Relaxed surfaces of Ta9C12Nb7N6 (P-31m)

Miller indices refer to the conventional cell with roughly a = 5.5 Å, c = 15.2 Å. A slab's termination, or an adsorbate's site, needn't be the most stable one. Unless it was free, the lattice is the bulk crystal's, which may come from another functional.

A (0001) slab (24 C, 12 N, 14 Nb and 18 Ta atoms), relaxed in r2SCAN:
68
Lattice="5.4551 0 0 0 9.4485 0 0 0 30.009" pbc="T T F"
Nb 5.452 0 7.788
N 1.785 0 8.587
N 4.568 1.546 8.611
N 4.568 7.902 8.611
N 1.834 3.145 8.845
N 4.556 4.724 8.85
N 1.834 6.304 8.845
Nb 3.667 3.085 9.689
Nb 0.937 4.724 9.654
Nb 3.667 6.363 9.689
Nb 3.435 0 9.809
Nb 0.926 1.601 9.922
Nb 0.926 7.848 9.922
C 5.451 3.167 11.149
C 2.73 4.724 11.14
C 5.451 6.281 11.149
C 5.438 0 11.166
C 2.744 1.598 11.165
C 2.744 7.851 11.165
Ta 4.555 1.551 12.434
Ta 1.821 3.14 12.418
Ta 4.552 4.724 12.391
Ta 1.821 6.309 12.418
Ta 4.555 7.898 12.434
Ta 1.855 0 12.464
C 3.636 0 13.73
C 0.904 1.578 13.714
C 3.64 3.158 13.705
C 0.921 4.724 13.702
C 3.64 6.291 13.705
C 0.904 7.871 13.714
Ta 5.432 0 14.993
Ta 2.719 1.574 14.998
Ta 0.008 3.15 15.011
Ta 2.751 4.724 15.016
Ta 0.008 6.298 15.011
Ta 2.719 7.875 14.998
C 1.807 0 16.307
C 4.543 1.566 16.304
C 1.823 3.147 16.295
C 4.547 4.724 16.279
C 1.823 6.302 16.295
C 4.543 7.882 16.304
Ta 0.873 4.724 17.546
Ta 3.631 0 17.618
Ta 0.906 1.585 17.591
Ta 3.628 3.174 17.575
Ta 3.628 6.275 17.575
Ta 0.906 7.864 17.591
C 5.439 3.126 18.844
C 2.745 4.724 18.843
C 5.439 6.322 18.844
C 5.453 0 18.869
C 2.732 1.557 18.86
C 2.732 7.891 18.86
Nb 1.802 3.123 20.087
Nb 1.802 6.325 20.087
Nb 4.748 4.724 20.2
Nb 4.515 1.639 20.32
Nb 4.515 7.81 20.32
Nb 1.791 0 20.355
N 3.627 0 21.16
N 0.894 1.579 21.164
N 0.894 7.869 21.164
N 3.614 3.178 21.398
N 0.943 4.724 21.422
N 3.614 6.27 21.398
Nb 2.731 4.724 22.221

A (0001) slab (12 C, 6 N, 7 Nb and 9 Ta atoms), relaxed in r2SCAN with the first 12 atoms held:
34
Lattice="5.4551 0 0 -2.7276 4.7243 0 0 0 28.7369" pbc="T T F"
Ta 1.824 0 12.405
Ta -0.912 1.579 12.405
Ta 1.816 3.145 12.405
C 3.638 0 13.716
C 0.908 1.573 13.716
C -1.819 3.151 13.716
Ta 0 0 15.005
Ta 2.728 1.575 15.005
Ta 0 3.15 15.005
C 1.817 0 16.293
C -0.908 1.573 16.293
C 1.819 3.151 16.293
Nb 0 0 7.768
N 1.778 0 8.6
N -0.889 1.54 8.6
N 1.838 3.184 8.6
Nb 3.46 0 9.798
Nb 0.998 1.728 9.798
Nb -1.73 2.996 9.798
C 0 0 11.141
C 2.728 1.575 11.164
C 0 3.15 11.164
Ta 3.636 0 17.544
Ta 0.909 1.575 17.544
Ta -1.818 3.149 17.544
C 0 0 18.85
C 2.728 1.575 18.852
C 0 3.15 18.852
Nb 1.82 0 20.267
Nb -0.91 1.576 20.267
Nb 1.818 3.148 20.267
N 3.638 0 21.139
N 0.909 1.574 21.139
N -1.819 3.15 21.139

A (2-1-14) slab (60 C, 30 N, 35 Nb and 45 Ta atoms), relaxed in r2SCAN:
170
Lattice="9.4485 0 0 0 18.6364 0 0 0 24.1989" pbc="T T F"
C 1.569 7.567 7.534
C 7.879 7.567 7.534
N 1.417 1.239 7.575
N 8.031 1.239 7.575
C 4.724 7.572 7.556
C 1.579 10.708 7.577
C 4.724 10.698 7.592
C 7.87 10.708 7.577
C 4.724 13.791 7.625
C 4.724 16.945 7.598
N 1.467 4.489 7.709
N 7.981 4.489 7.709
N 4.724 4.686 7.724
Nb 3.118 6.006 7.744
Nb 6.331 6.006 7.744
C 1.579 13.814 7.658
C 7.869 13.814 7.658
C 1.568 16.902 7.691
C 7.881 16.902 7.691
Nb 0 2.649 7.833
Nb 0 6.016 7.786
Ta 0 9.135 7.778
Ta 3.145 9.142 7.771
Ta 6.304 9.142 7.771
Ta 0 12.229 7.816
Ta 3.149 12.248 7.809
Ta 6.299 12.248 7.809
Ta 0 15.319 7.84
Ta 3.145 15.392 7.828
Ta 6.303 15.392 7.828
Nb 3.123 18.581 7.835
Nb 6.326 18.581 7.835
N 4.724 1.15 7.864
Nb 0 18.363 7.979
Nb 4.724 4.366 9.674
N 3.195 18.405 9.748
N 6.253 18.405 9.748
N 0 2.898 9.774
Nb 1.772 4.246 9.775
Nb 7.676 4.246 9.775
C 0 5.962 9.824
C 3.147 5.971 9.828
C 6.301 5.971 9.828
Ta 4.724 7.515 9.842
N 3.204 2.83 9.922
N 6.245 2.83 9.922
Ta 1.582 7.582 9.851
Ta 7.866 7.582 9.851
C 0 9.098 9.886
C 3.171 9.099 9.876
C 6.277 9.099 9.876
Ta 1.564 10.643 9.91
Ta 4.724 10.647 9.896
Ta 7.884 10.643 9.91
C 0 12.248 9.91
C 3.154 12.234 9.904
C 6.294 12.234 9.904
C 3.151 15.347 9.877
C 6.298 15.347 9.877
C 0 15.354 9.883
Nb 4.724 1.482 9.958
Ta 1.598 13.806 9.998
Ta 4.724 13.834 9.975
Ta 7.851 13.806 9.998
Nb 1.688 16.957 10.009
Nb 7.761 16.957 10.009
N 0 18.293 9.964
Nb 4.724 16.856 10.084
Nb 0 2.818 11.848
N 4.724 1.306 12.016
C 1.564 4.352 12.002
C 4.724 4.364 12.042
C 7.884 4.352 12.002
Ta 0 5.911 12.002
Ta 3.136 5.879 12.032
Ta 6.313 5.879 12.032
N 1.477 1.275 12.103
N 7.972 1.275 12.103
Nb 3.036 2.695 12.136
Nb 6.412 2.695 12.136
C 1.573 7.472 12.071
C 4.724 7.473 12.071
C 7.875 7.472 12.071
Ta 0 9.056 12.099
Ta 3.139 9.056 12.099
Ta 6.31 9.056 12.099
C 1.573 10.639 12.128
C 4.724 10.638 12.128
C 7.875 10.639 12.128
Nb 3.036 15.416 12.063
Nb 6.412 15.416 12.063
N 1.477 16.836 12.096
N 7.972 16.836 12.096
Nb 0 18.374 12.099
Ta 0 12.201 12.196
Ta 3.136 12.233 12.167
Ta 6.313 12.233 12.167
C 4.724 13.748 12.156
C 1.564 13.759 12.197
C 7.884 13.759 12.197
N 4.724 16.805 12.183
Nb 0 15.293 12.351
Nb 4.724 1.256 14.114
Nb 1.688 1.155 14.19
Nb 7.761 1.155 14.19
Ta 1.598 4.306 14.201
Ta 4.724 4.278 14.224
Ta 7.851 4.306 14.201
Nb 4.724 16.63 14.241
N 0 18.455 14.235
C 0 2.757 14.316
C 3.151 2.764 14.322
C 6.298 2.764 14.322
C 0 5.863 14.289
C 3.154 5.877 14.295
C 6.294 5.877 14.295
Ta 1.564 7.469 14.289
Ta 4.724 7.464 14.303
Ta 7.884 7.469 14.289
C 0 9.013 14.313
C 3.171 9.012 14.323
C 6.277 9.012 14.323
Ta 1.582 10.53 14.348
Ta 7.866 10.53 14.348
N 3.204 15.281 14.277
N 6.245 15.281 14.277
Ta 4.724 10.597 14.356
C 0 12.149 14.375
C 3.147 12.14 14.371
C 6.301 12.14 14.371
Nb 1.772 13.866 14.424
Nb 7.676 13.866 14.424
N 0 15.213 14.425
Nb 4.724 13.745 14.525
N 3.195 18.343 14.451
N 6.253 18.343 14.451
Nb 0 18.385 16.22
N 4.724 16.961 16.335
Ta 3.145 2.72 16.371
Ta 6.303 2.72 16.371
Ta 0 2.793 16.358
Ta 0 5.883 16.382
Ta 3.149 5.864 16.39
Ta 6.299 5.864 16.39
Ta 0 8.977 16.421
Ta 3.145 8.969 16.428
Ta 6.304 8.969 16.428
Nb 0 12.096 16.413
Nb 0 15.462 16.366
Nb 3.123 18.167 16.363
Nb 6.326 18.167 16.363
C 1.568 1.209 16.508
C 7.881 1.209 16.508
C 1.579 4.298 16.541
C 7.869 4.298 16.541
Nb 3.118 12.105 16.455
Nb 6.331 12.105 16.455
N 4.724 13.426 16.475
N 1.467 13.622 16.489
N 7.981 13.622 16.489
C 4.724 1.166 16.601
C 4.724 4.321 16.574
C 1.579 7.404 16.622
C 4.724 7.414 16.607
C 7.87 7.404 16.622
C 4.724 10.539 16.643
N 1.417 16.873 16.624
N 8.031 16.873 16.624
C 1.569 10.545 16.665
C 7.879 10.545 16.665

A (2-1-13) slab (60 C, 30 N, 35 Nb and 45 Ta atoms), relaxed in r2SCAN with the first 59 atoms held:
170
Lattice="9.4485 0 0 4.7243 17.1825 0 0 0 26.8921" pbc="T T F"
C 4.724 11.719 11.383
C 7.875 11.72 11.381
C 11.022 11.72 11.381
Ta 3.145 10.135 11.555
Ta 6.304 10.135 11.555
Ta 9.449 10.132 11.562
Nb 9.449 7.057 11.776
C 4.724 8.627 11.775
C 7.874 8.603 11.762
C 11.023 8.603 11.762
Nb 3.01 6.942 11.988
Nb 6.439 6.942 11.988
N 4.724 5.645 12.112
N 7.962 5.572 12.247
N 10.935 5.572 12.247
Nb 9.449 4.045 12.396
N 1.486 2.518 12.544
N 7.962 2.518 12.544
N 4.724 2.445 12.679
Nb 3.01 1.148 12.803
Nb 6.439 1.148 12.803
Nb 9.449 1.033 13.015
C 9.449 16.646 13.016
C 6.299 16.67 13.029
C 12.598 16.67 13.029
Ta 4.724 15.141 13.229
Ta 7.869 15.137 13.236
Ta 11.028 15.137 13.236
C 6.298 13.553 13.41
C 9.449 13.554 13.408
C 12.599 13.553 13.41
Ta 4.724 11.987 13.595
Ta 7.874 11.987 13.595
Ta 11.023 11.987 13.595
C 3.151 10.421 13.78
C 6.298 10.421 13.78
C 9.449 10.42 13.782
Ta 4.724 8.833 13.96
Ta 7.869 8.836 13.954
Ta 11.028 8.836 13.954
Nb 4.724 5.759 14.174
C 3.15 7.304 14.161
C 6.299 7.304 14.161
C 9.449 7.328 14.174
Nb 1.714 5.643 14.387
Nb 7.734 5.643 14.387
N 9.449 4.346 14.511
N 3.238 4.273 14.645
N 6.211 4.273 14.645
Nb 4.724 2.746 14.794
N 3.238 1.219 14.943
N 6.211 1.219 14.943
N 9.449 1.146 15.077
Nb 6.439 17.031 15.201
Nb 12.459 17.031 15.201
C 4.724 15.347 15.415
C 7.874 15.371 15.427
C 11.023 15.371 15.427
Nb 9.449 16.916 15.414
N 10.622 7.778 7.48
N 8.026 4.831 7.66
N 1.487 4.807 7.796
Nb 9.62 6.141 7.89
N 4.741 4.875 7.986
C 4.732 1.994 8.113
Nb 6.367 3.675 8.121
C 1.584 1.932 8.173
C 7.866 1.939 8.178
Nb 3.194 3.583 8.155
Nb 9.442 3.336 8.282
Ta 9.449 0.396 8.542
Ta 3.155 0.494 8.546
Ta 6.288 0.513 8.54
C 9.445 16.073 8.548
C 6.309 16.092 8.563
C 12.584 16.09 8.558
C 6.302 13.023 8.893
C 9.445 13.006 8.919
C 12.591 13.015 8.91
Ta 4.721 14.545 8.934
Ta 7.868 14.571 8.927
Ta 11.015 14.578 8.926
Nb 11.022 8.363 9.195
C 6.278 9.94 9.231
C 3.126 9.942 9.279
C 9.416 9.932 9.329
Ta 4.734 11.508 9.303
Ta 7.863 11.499 9.299
Ta 11.034 11.488 9.294
N 9.47 6.882 9.736
Nb 7.749 8.436 9.668
Nb 4.687 8.504 9.689
N 3.272 6.93 9.807
N 6.196 6.924 9.802
N 6.259 3.769 10.047
Nb 4.736 5.529 9.954
N 3.229 3.754 10.055
N 9.452 3.663 10.266
Nb 1.666 2.33 10.47
Nb 7.773 2.35 10.464
C 3.166 0.749 10.606
C 9.451 0.745 10.567
C 6.291 0.752 10.601
Nb 4.732 2.28 10.622
Ta 6.324 16.409 10.876
Ta 9.456 16.422 10.869
Ta 12.578 16.405 10.869
C 7.881 14.839 11.004
C 11.012 14.845 11.008
C 4.721 14.85 10.998
Ta 6.291 13.282 11.215
Ta 9.448 13.273 11.202
Ta 12.581 13.289 11.228
Ta 6.332 13.777 15.611
Ta 9.449 13.806 15.625
Ta 12.577 13.753 15.605
C 4.727 12.232 15.796
C 7.889 12.23 15.804
C 11.007 12.233 15.799
Ta 3.138 10.677 15.966
Ta 6.296 10.688 15.975
Ta 9.453 10.698 15.978
C 4.724 9.109 16.192
C 7.881 9.125 16.187
C 11.015 9.118 16.195
Ta 3.133 7.549 16.302
Ta 9.454 7.534 16.315
Ta 6.325 7.551 16.309
Nb 9.456 4.503 16.557
C 4.734 6.019 16.626
C 7.874 6.028 16.58
C 11.027 6.024 16.578
Nb 3.012 4.377 16.722
Nb 6.397 4.401 16.736
N 4.721 3.072 16.929
N 1.512 3.001 17.155
N 7.959 3.04 17.164
Nb 9.437 1.276 17.254
N 9.472 16.881 17.386
N 6.18 17.045 17.387
N 12.697 17.04 17.402
Nb 4.731 15.443 17.478
Nb 7.84 15.567 17.515
Nb 11.065 15.58 17.513
Ta 4.728 12.444 17.879
Ta 7.866 12.468 17.893
Ta 11.025 12.472 17.891
C 6.298 14.028 17.935
C 9.449 14.046 17.895
C 12.596 14.025 17.915
Ta 4.732 9.393 18.259
Ta 7.871 9.393 18.266
Ta 11.018 9.383 18.263
C 3.147 10.939 18.284
C 6.306 10.942 18.279
C 9.452 10.947 18.284
Ta 4.742 6.342 18.638
Ta 7.838 6.344 18.638
Ta 11.029 6.297 18.628
C 3.144 7.856 18.623
C 6.3 7.867 18.646
C 9.446 7.875 18.637
Nb 4.563 3.34 18.925
C 3.161 4.832 18.942
Nb 1.623 3.126 19.131
Nb 8.052 3.38 19.078
C 6.271 4.749 19.077
C 9.447 4.824 19.099
N 9.405 1.939 19.265
N 3.196 2.226 19.725
